Relaxed structures from a DFT study of an N vacancy near the interface of Si3N4 on Si(111)

They can include metastable forms and reference structures, such as a clean host or a free molecule. Learned potentials proposed many of the starting structures, and made any amorphous part.

A periodic cell (H25N82Si172, net moment 1 μB), relaxed in r2SCAN:
279
Lattice="11.5491 0 0 0 13.3358 0 -0.9832 0.6514 26.3475" pbc="T T T"
Si 1.614 3.388 0.491
Si 7.458 6.506 0.533
Si 11.167 6.683 0.5
Si 3.639 6.926 0.567
Si 1.773 10.183 0.647
Si 11.228 0.305 0.731
Si 5.281 3.594 0.746
Si 5.691 10.175 0.662
Si 3.5 0.181 0.773
Si 9.32 10.231 0.925
Si 9.358 3.378 0.971
Si 7.494 0.17 1.156
Si 1.668 5.685 1.188
Si 11.319 8.997 1.288
Si 7.478 8.854 1.403
Si 3.684 9.104 1.438
Si 1.58 12.393 1.492
Si 5.474 12.379 1.513
Si 3.483 2.376 1.582
Si 7.276 2.47 1.601
Si 9.356 5.647 1.622
Si 5.455 5.761 1.554
Si 11.332 2.408 1.711
Si 9.443 12.413 1.804
Si 1.69 5.689 3.677
Si 11.335 9.018 3.73
Si 7.457 8.985 3.802
Si 3.644 9.058 3.806
Si 3.561 2.387 3.924
Si 7.399 2.423 3.941
Si 5.52 5.75 3.911
Si 1.641 12.397 3.866
Si 5.495 12.399 3.864
Si 11.314 2.384 4.023
Si 9.378 5.705 3.954
Si 9.438 12.391 4.084
Si 1.706 7.905 4.534
Si 3.581 4.616 4.645
Si 9.412 7.949 4.619
Si 3.585 11.273 4.602
Si 7.433 11.25 4.596
Si 1.677 1.256 4.745
Si 5.497 1.279 4.692
Si 9.342 1.306 4.745
Si 7.433 4.624 4.718
Si 11.341 4.624 4.665
Si 5.531 7.96 4.675
Si 11.346 11.213 4.687
Si 1.711 7.913 6.932
Si 3.611 11.283 6.947
Si 5.528 1.289 7.048
Si -0.234 4.606 7.031
Si 3.606 4.598 7.03
Si 9.401 7.943 6.984
Si 5.53 7.959 7.026
Si -0.216 11.274 7.026
Si 7.43 11.286 6.971
Si 1.69 1.273 7.091
Si 9.353 1.286 7.094
Si 7.459 4.617 7.061
Si 1.713 10.152 7.708
Si 9.368 10.178 7.704
Si -0.213 6.825 7.759
Si 3.621 6.808 7.793
Si 7.458 6.846 7.777
Si 5.518 10.189 7.782
Si -0.248 13.515 7.836
Si 3.627 13.476 7.793
Si 1.675 3.507 7.856
Si 5.55 3.508 7.861
Si 9.375 3.497 7.867
Si 7.422 13.496 7.862
Si 1.716 10.197 10.031
Si 9.371 10.183 10.026
Si -0.205 6.814 10.111
Si 7.45 6.84 10.124
Si 5.522 10.191 10.14
Si 3.65 13.473 10.131
Si 1.666 3.516 10.233
Si 9.358 3.473 10.248
Si 3.649 6.787 10.16
Si -0.239 13.555 10.207
Si 5.596 3.509 10.253
Si 7.419 13.496 10.26
Si -0.222 9.084 10.679
Si 3.634 2.367 10.841
Si 3.587 9.03 10.807
Si 7.467 9.07 10.829
Si 9.376 5.733 10.864
Si 1.712 12.413 10.881
Si 9.39 12.371 10.872
Si 1.717 5.748 11.012
Si -0.262 2.439 11.116
Si 5.587 5.734 11.075
Si 5.497 12.359 11.087
Si 7.464 2.352 11.198
Si -0.238 9.097 12.958
Si 3.641 2.365 13.145
Si 3.51 9.059 13.114
Si 9.385 5.804 13.185
Si 7.431 9.086 13.151
Si 9.395 12.351 13.194
Si 1.688 12.499 13.226
Si 1.816 5.792 13.409
Si 5.652 5.777 13.513
Si 5.428 12.288 13.515
Si -0.298 2.563 13.552
Si 7.483 2.302 13.707
Si 9.41 8.056 13.83
Si -0.182 11.269 13.867
Si 1.571 8.067 14.024
Si 5.46 8.121 14.001
Si 7.479 11.244 14.019
Si 1.687 1.427 14.059
Si 3.741 4.515 14.079
Si 3.396 11.141 14.13
Si -0.228 5.016 14.187
Si 9.533 1.056 14.316
Si 5.32 1.151 14.331
Si 7.656 4.682 14.37
N 9.758 8.229 15.533
H 7.646 11.053 15.496
N 5.366 8.71 15.636
N 0.134 11.22 15.618
N 3.813 3.94 15.727
N 1.096 8.437 15.748
N 1.96 1.649 15.78
H 6.604 2.54 15.844
N -0.519 5.838 15.81
N 2.995 10.503 15.78
H 9.427 9.1 15.937
N 9.828 13.57 15.885
N 4.731 1.108 16.063
N 8.061 4.898 16.111
H 6.148 8.444 16.232
Si 3.448 2.289 16.305
Si -0.358 7.609 16.254
Si 1.338 10.12 16.283
H 1.537 0.979 16.428
H -0.464 2.985 16.588
Si 4.26 9.602 16.595
Si 9.762 4.987 16.665
Si -0.603 12.376 16.661
N 6.725 2.546 16.857
N 10.165 3.316 16.858
Si 8.744 13.297 17.213
Si 4.024 4.495 17.332
N 7.011 13.024 17.301
Si 5.869 1.145 17.402
Si 7.095 4.128 17.371
H 3.009 7.736 17.433
H 8.373 7.736 17.436
H 3.513 12.397 17.574
H 1.883 5.181 17.725
N 3.508 8.562 17.748
N 5.181 10.569 17.676
N 9.643 11.863 17.672
N 0.618 13.071 17.736
N 5.625 5.106 17.824
N 3.454 2.934 17.899
N -0.593 8.129 17.962
N 1.007 10.426 17.994
N 2.792 5.489 18.061
Si 6.615 11.439 18.073
H 0.254 0.558 18.214
N 9.762 5.74 18.191
Si 9.565 2.703 18.335
N 9.244 1.038 18.447
Si 9.424 7.372 18.387
N 3.214 12.168 18.519
N 7.798 10.238 18.575
N 8.102 3.679 18.712
Si 1.543 11.956 18.699
N 6.11 7.972 18.9
H 9.982 5.237 19.039
Si 0.069 9.359 18.954
N 5.097 1.372 19.05
Si 9.187 11.117 19.121
H 0.085 3.463 19.19
Si 5.756 6.303 19.152
Si 4.441 8.382 19.156
Si 4.439 11.138 19.175
Si 3.789 2.521 19.5
N -0.672 2.855 19.471
N 5.891 11.998 19.537
H 7.242 0.966 19.575
Si 7.381 8.888 19.608
Si 3.07 5.5 19.762
N 8.695 7.803 19.837
N 4.163 6.81 19.871
Si 8.61 0.578 19.979
H 1.747 1.442 19.958
N 10.382 10.157 19.966
N 4.141 9.722 20.221
Si 5.6 13.545 20.198
N 4.066 4.116 20.336
Si 7.763 4.276 20.265
N 1.154 9.037 20.311
N 8.5 12.219 20.287
N 6.576 5.532 20.403
N 1.498 11.994 20.441
N 2.439 1.967 20.486
N 1.602 6.129 20.547
H 9.076 7.72 20.77
N 9.294 4.542 20.948
Si 1.997 7.739 20.879
N 9.104 1.776 21.149
Si 10.324 3.121 21.065
N 7.083 9.533 21.187
N 6.785 3.307 21.33
Si 5.508 4.464 21.326
N 4.36 12.915 21.26
Si 1.32 10.536 21.359
N 6.51 0.679 21.617
Si 7.594 11.243 21.598
Si 2.779 12.49 21.627
Si 10.183 10.005 21.734
N 0.381 3.892 21.77
Si 0.711 5.531 21.945
Si 7.578 1.955 22.003
Si 3.788 9.58 21.979
Si 2.074 1.951 22.214
N 2.771 8.167 22.292
N 2.75 10.871 22.289
Si 9.418 5.079 22.527
N 0.107 10.42 22.486
N 9.003 10.998 22.494
N -0.773 6.162 22.564
Si 6.556 8.574 22.624
Si 5.477 13.072 22.577
N 9.638 8.598 22.74
N 2.424 13.656 22.771
N 5.17 5.08 22.932
N 6.42 11.706 22.866
H 2.694 5.495 23.086
N 5.037 9.319 23.055
N 0.59 1.899 23.181
N 3.349 2.682 23.243
N 9.931 3.576 23.323
N 8.064 5.648 23.306
N 1.762 5.861 23.284
Si 0.094 3.505 23.479
Si 6.447 6.263 23.474
N 7.818 1.868 23.686
Si 10.53 7.445 23.677
Si 8.866 9.803 23.743
Si 2.022 7.516 23.782
Si 3.31 1.055 24.033
Si 4.389 3.864 24.03
Si 5.913 10.486 23.99
N 4.969 13.851 24.023
N 0.481 8.206 24.093
N 7.263 9.392 24.071
Si 0.173 9.942 24.157
Si 6.355 1.5 24.567
Si 9.13 2.648 24.571
N 5.615 2.975 24.838
N 10.136 10.116 24.84
Si 0.584 1.698 24.898
Si 8.378 5.722 25.021
H 3.958 7.981 24.957
H 1.996 11.207 24.953
N 0.616 3.489 25.144
H 4.97 12.149 25.129
H 6.301 3.64 25.197
N 6.764 6.429 25.25
N 9.73 6.867 25.15
N 3.013 7.666 25.156
N 1.093 10.851 25.243
N 10.354 1.457 25.337
H 10.063 11.007 25.314
N 5.05 11.144 25.295
N 2.165 0.994 25.377
N 3.858 4.665 25.427
H 3.337 5.529 25.359
N 8.573 4.037 25.554
H 7.695 13.327 25.614
H 8.135 11.247 25.828
N 7.068 0.744 25.867

A periodic cell (H25N82Si172, charge -1), relaxed in r2SCAN:
279
Lattice="11.5491 0 0 0 13.3358 0 -0.9832 0.6514 26.3475" pbc="T T T"
Si 11.173 6.69 0.45
Si 1.631 3.405 0.483
Si 7.472 6.508 0.482
Si 3.643 6.948 0.493
Si 1.766 10.203 0.635
Si 11.234 0.325 0.722
Si 5.295 3.616 0.689
Si 5.688 10.192 0.654
Si 3.502 0.197 0.764
Si 9.31 10.247 0.911
Si 9.362 3.401 0.958
Si 7.498 0.187 1.139
Si 1.68 5.708 1.154
Si 11.309 9.012 1.236
Si 7.476 8.861 1.385
Si 3.678 9.112 1.415
Si 5.457 5.783 1.504
Si 1.581 12.409 1.49
Si 5.477 12.395 1.506
Si 3.505 2.396 1.562
Si 7.279 2.488 1.579
Si 9.365 5.668 1.6
Si 11.336 2.428 1.7
Si 9.444 12.428 1.793
Si 1.701 5.707 3.651
Si 11.341 9.029 3.7
Si 7.465 8.995 3.785
Si 3.651 9.065 3.784
Si 3.578 2.403 3.906
Si 7.408 2.434 3.921
Si 9.386 5.723 3.931
Si 5.53 5.762 3.87
Si 1.649 12.411 3.859
Si 5.504 12.412 3.854
Si 11.322 2.398 4.01
Si 9.446 12.403 4.073
Si 1.71 7.921 4.525
Si 3.59 4.633 4.63
Si 9.42 7.963 4.614
Si 3.592 11.282 4.596
Si 7.44 11.261 4.594
Si 1.688 1.273 4.738
Si 5.507 1.293 4.69
Si 9.349 1.318 4.74
Si 7.439 4.64 4.701
Si 11.349 4.642 4.652
Si 5.537 7.968 4.662
Si 11.352 11.221 4.681
Si 1.718 7.924 6.926
Si 3.618 11.289 6.942
Si 5.537 1.296 7.046
Si -0.226 4.618 7.02
Si 3.613 4.61 7.02
Si 7.466 4.626 7.048
Si 5.536 7.964 7.015
Si 9.408 7.952 6.979
Si -0.209 11.28 7.021
Si 7.436 11.291 6.968
Si 1.7 1.284 7.085
Si 9.361 1.294 7.089
Si 1.72 10.16 7.718
Si 9.374 10.186 7.711
Si -0.207 6.835 7.766
Si 3.626 6.819 7.8
Si 7.462 6.854 7.78
Si 5.522 10.194 7.787
Si -0.24 13.523 7.841
Si 3.632 13.483 7.799
Si 1.68 3.52 7.858
Si 5.556 3.518 7.863
Si 9.381 3.507 7.866
Si 7.429 13.502 7.869
Si 1.727 10.198 10.043
Si 9.378 10.187 10.033
Si -0.195 6.821 10.119
Si 7.454 6.843 10.127
Si 5.525 10.191 10.147
Si 3.656 13.476 10.139
Si 1.671 3.524 10.237
Si 9.366 3.479 10.248
Si 3.655 6.793 10.171
Si -0.23 13.557 10.214
Si 5.601 3.513 10.258
Si 7.426 13.497 10.268
Si -0.215 9.09 10.699
Si 3.592 9.032 10.838
Si 7.47 9.074 10.841
Si 3.637 2.372 10.853
Si 9.382 5.74 10.874
Si 1.718 12.414 10.903
Si 9.397 12.374 10.888
Si 1.723 5.754 11.035
Si -0.259 2.444 11.13
Si 5.591 5.737 11.093
Si 5.5 12.36 11.103
Si 7.471 2.354 11.207
Si -0.227 9.097 12.98
Si 3.516 9.051 13.149
Si 3.646 2.365 13.156
Si 9.391 5.81 13.193
Si 7.431 9.086 13.161
Si 9.407 12.351 13.211
Si 1.7 12.489 13.25
Si 1.827 5.795 13.434
Si 5.662 5.772 13.532
Si 5.426 12.279 13.532
Si -0.292 2.571 13.569
Si 7.49 2.294 13.716
Si 9.412 8.063 13.841
Si -0.172 11.266 13.898
Si 5.47 8.115 14.038
Si 7.484 11.246 14.025
Si 1.692 1.422 14.073
Si 3.752 4.507 14.108
Si 1.571 8.067 14.065
Si -0.222 5.032 14.205
Si 3.399 11.123 14.181
Si 5.324 1.143 14.338
Si 9.546 1.054 14.334
Si 7.675 4.669 14.379
N 9.752 8.245 15.533
H 7.653 11.053 15.496
N 0.149 11.218 15.636
N 3.83 3.922 15.738
N 5.388 8.686 15.662
N 1.97 1.635 15.785
H 6.57 2.53 15.842
N -0.52 5.851 15.81
N 1.079 8.434 15.769
N 2.999 10.466 15.8
N 9.834 13.561 15.882
H 9.364 9.075 15.968
N 4.745 1.098 16.051
N 8.096 4.862 16.099
Si 3.462 2.275 16.318
Si -0.379 7.626 16.296
H 6.117 8.351 16.294
Si 1.343 10.113 16.333
H 1.541 0.971 16.437
H -0.372 3.038 16.618
Si 9.779 4.983 16.676
Si 4.276 9.558 16.657
Si -0.598 12.362 16.693
N 6.755 2.509 16.843
N 10.23 3.32 16.847
Si 8.745 13.288 17.215
N 7.015 13.021 17.299
Si 5.884 1.121 17.408
Si 7.127 4.088 17.372
Si 4.075 4.473 17.362
H 8.337 7.69 17.402
H 2.787 7.888 17.417
N 5.166 10.613 17.646
H 3.509 12.37 17.608
N 9.621 11.844 17.654
H 1.934 5.115 17.76
N 5.692 5.061 17.79
N 3.485 8.536 17.753
N 0.622 13.06 17.758
N 3.489 2.895 17.901
N -0.638 8.152 17.981
N 0.98 10.416 18.028
N 2.837 5.436 18.096
Si 6.588 11.442 18.073
H 0.252 0.54 18.243
N 9.739 5.75 18.19
Si 9.626 2.678 18.318
N 9.293 1.017 18.436
Si 9.374 7.385 18.392
N 7.755 10.24 18.555
N 3.211 12.141 18.551
N 8.166 3.629 18.684
Si 1.543 11.936 18.74
N 5.989 8 18.907
N 5.115 1.331 19.042
H 10.111 5.284 19.007
Si 0.01 9.381 19.025
Si 5.834 6.315 19.122
Si 9.126 11.119 19.112
H 0.166 3.417 19.169
Si 4.44 11.079 19.19
N -0.605 2.825 19.447
Si 4.041 8.196 19.365
Si 3.806 2.47 19.509
H 7.293 1.059 19.599
Si 7.261 8.886 19.582
N 5.885 11.985 19.552
Si 3.107 5.424 19.814
N 8.622 7.832 19.814
N 4.351 6.544 19.916
Si 8.636 0.588 19.974
H 1.762 1.349 19.974
N 10.295 10.198 19.966
Si 7.84 4.242 20.238
Si 5.577 13.514 20.212
N 6.689 5.492 20.344
N 4.15 9.766 20.274
N 8.468 12.237 20.273
N 4.11 3.994 20.36
N 2.428 1.934 20.47
N 1.656 6.115 20.547
N 0.929 9.063 20.451
N 1.479 11.991 20.473
Si 2.133 7.838 20.596
H 9.013 7.779 20.745
N 9.365 4.514 20.927
Si 10.396 3.109 21.037
N 9.169 1.763 21.158
N 7.048 9.548 21.184
N 6.851 3.294 21.309
Si 5.567 4.458 21.254
N 4.343 12.938 21.29
Si 1.267 10.521 21.408
N 6.519 0.674 21.618
Si 7.553 11.25 21.583
Si 10.161 10.052 21.729
Si 2.757 12.476 21.651
N 0.412 3.902 21.774
Si 0.756 5.573 21.895
Si 7.615 1.943 21.983
Si 3.735 9.583 21.992
Si 2.073 1.966 22.2
N 2.715 8.193 22.236
N 2.705 10.886 22.351
Si 9.458 5.092 22.493
N -0.758 6.19 22.517
N 0.037 10.553 22.538
N 8.954 11.019 22.498
Si 6.514 8.595 22.604
Si 5.472 13.086 22.586
N 9.624 8.626 22.727
N 2.415 13.674 22.78
N 5.218 5.065 22.883
N 6.393 11.712 22.878
H 2.668 5.519 23.123
N 5 9.321 23.079
N 0.596 1.928 23.189
N 3.351 2.696 23.241
N 8.085 5.659 23.263
N 1.729 5.875 23.307
N 9.963 3.631 23.366
Si 6.46 6.271 23.409
Si 0.125 3.551 23.478
Si 10.539 7.47 23.625
N 7.84 1.882 23.68
Si 2.003 7.569 23.69
Si 8.834 9.813 23.728
Si 3.313 1.077 24.021
Si 4.417 3.883 23.979
Si 5.886 10.485 23.985
N 4.975 13.874 24.036
N 0.459 8.251 24.09
N 7.236 9.391 24.073
Si 0.126 9.98 24.154
Si 6.368 1.522 24.55
Si 9.144 2.678 24.559
N 5.629 2.998 24.834
Si 0.594 1.72 24.891
H 3.923 8.063 24.889
N 10.087 10.137 24.864
H 1.932 11.273 24.919
Si 8.388 5.732 24.966
H 6.329 3.67 25.148
N 9.737 6.873 25.12
N 2.996 7.699 25.102
H 4.96 12.166 25.124
N 0.642 3.501 25.159
N 6.778 6.432 25.214
N 1.057 10.884 25.249
N 10.364 1.48 25.346
H 3.376 5.572 25.302
H 10.012 11.07 25.251
N 5.05 11.163 25.306
N 2.171 1.007 25.38
N 3.884 4.698 25.381
N 8.565 4.058 25.553
H 7.686 13.334 25.598
H 8.1 11.281 25.828
N 7.078 0.764 25.86

A periodic cell (H25N82Si172, charge -1), relaxed in r2SCAN:
279
Lattice="11.5491 0 0 0 13.3358 0 -0.9832 0.6514 26.3475" pbc="T T T"
Si 11.105 6.67 0.445
Si 1.596 3.397 0.489
Si 3.614 6.926 0.56
Si 1.757 10.193 0.633
Si 11.204 0.333 0.729
Si 5.276 3.641 0.689
Si 7.49 6.53 0.687
Si 5.691 10.173 0.66
Si 3.49 0.201 0.761
Si 9.313 3.438 0.931
Si 9.3 10.243 0.92
Si 7.482 0.206 1.127
Si 1.628 5.702 1.163
Si 11.295 8.996 1.239
Si 3.67 9.11 1.424
Si 7.47 8.879 1.464
Si 1.564 12.41 1.474
Si 5.469 12.391 1.48
Si 3.49 2.405 1.554
Si 7.255 2.503 1.58
Si 5.432 5.789 1.578
Si 11.285 2.442 1.682
Si 9.375 5.658 1.712
Si 9.422 12.43 1.781
Si 1.681 5.697 3.666
Si 11.33 9.024 3.704
Si 7.458 9.013 3.836
Si 3.643 9.065 3.793
Si 1.638 12.409 3.847
Si 5.5 12.414 3.839
Si 3.564 2.402 3.902
Si 7.395 2.443 3.921
Si 5.505 5.75 3.922
Si 11.304 2.404 4
Si 9.419 5.711 4.013
Si 9.432 12.407 4.064
Si 1.701 7.916 4.526
Si 9.416 7.964 4.641
Si 3.586 11.286 4.585
Si 7.43 11.274 4.614
Si 1.671 1.273 4.723
Si 5.497 1.294 4.683
Si 9.336 1.322 4.734
Si 3.569 4.623 4.657
Si 7.439 4.641 4.722
Si 11.363 4.626 4.71
Si 5.526 7.968 4.682
Si 11.34 11.223 4.669
Si 1.715 7.918 6.926
Si 3.617 11.292 6.933
Si 5.533 1.298 7.041
Si 3.603 4.601 7.041
Si 5.532 7.965 7.03
Si 9.408 7.957 6.998
Si -0.213 11.282 7.01
Si 7.432 11.306 6.982
Si 1.694 1.283 7.075
Si 9.355 1.297 7.086
Si -0.216 4.603 7.062
Si 7.462 4.621 7.062
Si 1.717 10.16 7.699
Si 9.372 10.194 7.712
Si -0.208 6.832 7.773
Si 3.623 6.814 7.807
Si 7.46 6.852 7.788
Si 5.519 10.199 7.787
Si -0.245 13.524 7.832
Si 3.629 13.484 7.788
Si 1.683 3.506 7.886
Si 5.555 3.515 7.873
Si 9.377 3.504 7.88
Si 7.425 13.513 7.876
Si 1.729 10.197 10.021
Si 9.383 10.196 10.03
Si -0.194 6.819 10.121
Si 7.457 6.84 10.134
Si 5.53 10.198 10.145
Si 3.66 13.477 10.127
Si 3.66 6.788 10.175
Si -0.23 13.56 10.205
Si 1.678 3.514 10.255
Si 5.609 3.512 10.268
Si 9.365 3.478 10.259
Si 7.429 13.51 10.274
Si -0.211 9.091 10.684
Si 3.595 9.034 10.818
Si 7.478 9.078 10.828
Si 3.648 2.367 10.856
Si 9.385 5.739 10.883
Si 1.721 12.411 10.874
Si 9.398 12.38 10.886
Si 1.724 5.752 11.03
Si -0.258 2.442 11.132
Si 5.597 5.735 11.107
Si 5.504 12.367 11.098
Si 7.476 2.36 11.233
Si -0.217 9.097 12.961
Si 3.529 9.057 13.125
Si 7.452 9.091 13.145
Si 3.663 2.359 13.153
Si 9.399 5.808 13.204
Si 9.413 12.358 13.207
Si 1.706 12.48 13.213
Si 1.831 5.793 13.421
Si 5.44 12.297 13.527
Si -0.284 2.568 13.566
Si 5.678 5.765 13.556
Si 7.503 2.306 13.754
Si 9.43 8.065 13.833
Si -0.164 11.264 13.873
Si 1.697 1.403 14.035
Si 1.589 8.068 14.035
Si 5.487 8.12 14.001
Si 7.492 11.249 14.02
Si 3.748 4.505 14.098
Si 3.417 11.135 14.147
Si -0.213 5.029 14.209
Si 9.555 1.057 14.341
Si 5.349 1.161 14.353
Si 7.705 4.68 14.433
N 9.787 8.254 15.521
H 7.658 11.057 15.493
N 5.43 8.753 15.613
N 0.171 11.216 15.61
N 1.973 1.571 15.747
N 3.772 3.911 15.727
N 1.116 8.435 15.745
N -0.488 5.847 15.82
N 3.025 10.486 15.781
H 6.494 2.671 15.905
N 9.855 13.55 15.884
H 9.421 9.093 15.959
N 4.763 1.125 16.069
N 8.143 4.897 16.141
H 6.233 8.518 16.193
Si 3.431 2.256 16.292
Si -0.342 7.622 16.269
Si 1.366 10.113 16.297
H 1.54 0.913 16.401
H -0.375 2.983 16.641
Si 4.307 9.594 16.608
Si 9.836 4.964 16.714
Si -0.576 12.352 16.671
N 6.742 2.605 16.888
N 10.226 3.279 16.852
Si 8.774 13.276 17.219
N 7.039 13.043 17.308
Si 5.906 1.19 17.416
Si 3.972 4.462 17.352
H 3.039 7.741 17.434
H 8.45 7.656 17.413
Si 7.147 4.215 17.462
N 9.656 11.823 17.647
H 3.534 12.399 17.592
H 1.847 5.346 17.682
N 3.59 8.535 17.737
N 5.211 10.586 17.662
N 0.641 13.049 17.739
N 5.57 5.025 17.827
N 3.35 2.888 17.874
N 2.784 5.508 18.036
N -0.58 8.126 17.958
N 1.02 10.409 17.99
Si 6.628 11.456 18.08
H 0.276 0.531 18.223
Si 9.625 2.655 18.337
N 9.977 5.695 18.251
Si 9.466 7.304 18.41
N 9.331 0.986 18.453
N 3.23 12.144 18.527
N 7.802 10.227 18.55
N 8.182 3.58 18.737
Si 1.561 11.93 18.714
Si 6.567 6.209 18.818
N 6.087 7.894 19.008
Si 0.121 9.319 18.985
N 5.075 1.376 19.051
H 9.778 5.151 19.077
Si 9.206 11.085 19.108
H 0.047 3.565 19.218
Si 4.432 8.304 19.212
Si 4.455 11.106 19.178
Si 3.709 2.482 19.459
N -0.623 2.849 19.479
N 5.894 12.003 19.538
H 7.286 0.998 19.564
Si 7.37 8.895 19.598
Si 2.977 5.548 19.746
N 8.697 7.798 19.834
H 1.53 1.784 19.915
Si 8.64 0.565 19.97
N 10.398 10.138 19.959
N 3.662 7.081 20.089
N 3.99 4.11 20.217
Si 7.757 4.266 20.247
N 4.171 9.723 20.223
Si 5.564 13.536 20.197
N 1.197 8.986 20.314
N 8.514 12.206 20.261
N 1.495 11.943 20.445
N 2.369 1.932 20.474
N 1.477 6.075 20.545
N 6.525 5.59 20.644
Si 2.168 7.657 20.8
H 9.104 7.774 20.762
N 9.262 4.516 20.976
Si 10.325 3.114 21.057
N 9.123 1.76 21.153
N 6.718 3.221 21.185
Si 5.378 4.314 21.204
N 7.102 9.575 21.154
N 4.339 12.938 21.27
Si 1.351 10.453 21.357
N 6.528 0.626 21.601
Si 7.604 11.264 21.586
Si 2.752 12.478 21.62
Si 10.204 10.014 21.726
N 0.332 3.872 21.796
Si 0.664 5.531 21.934
Si 7.563 1.933 21.951
Si 3.765 9.552 21.986
Si 2.025 1.937 22.207
N 2.681 8.206 22.341
N 2.767 10.874 22.299
Si 9.404 5.077 22.55
Si 6.489 6.155 22.462
Si 6.556 8.592 22.536
N 0.123 10.41 22.491
N 9.012 11.009 22.485
N -0.813 6.162 22.57
Si 5.473 13.054 22.577
N 9.643 8.604 22.713
N 5.099 5.014 22.761
N 2.398 13.65 22.769
N 6.411 11.686 22.871
N 5.044 9.278 23.027
H 2.634 5.494 23.085
N 0.551 1.889 23.196
N 3.322 2.681 23.218
N 7.976 5.68 23.211
N 1.703 5.856 23.292
N 9.903 3.61 23.375
Si 0.061 3.505 23.496
N 7.777 1.92 23.642
Si 10.501 7.443 23.677
Si 8.861 9.793 23.713
Si 1.976 7.525 23.777
Si 3.294 1.062 24.012
Si 4.367 3.901 23.973
N 7.264 9.343 24.013
Si 5.909 10.435 23.973
N 4.961 13.863 24.013
N 0.435 8.198 24.157
Si 0.153 9.933 24.157
Si 6.326 1.546 24.533
Si 9.062 2.704 24.583
N 5.586 3.021 24.806
N 10.11 10.137 24.837
Si 0.556 1.697 24.905
H 1.965 11.227 24.93
Si 8.163 5.834 24.953
H 3.967 7.745 24.956
H 6.283 3.695 25.129
N 9.645 6.876 25.11
H 4.987 12.11 25.112
N 0.605 3.481 25.158
N 2.976 7.641 25.165
N 1.075 10.856 25.239
H 10.033 11.066 25.232
N 10.307 1.481 25.348
H 3.305 5.563 25.315
N 5.069 11.107 25.294
N 2.153 0.999 25.372
N 3.829 4.698 25.378
N 8.464 4.102 25.521
N 6.754 6.516 25.502
H 7.682 13.39 25.577
N 7.071 0.817 25.843
H 8.082 11.238 25.825
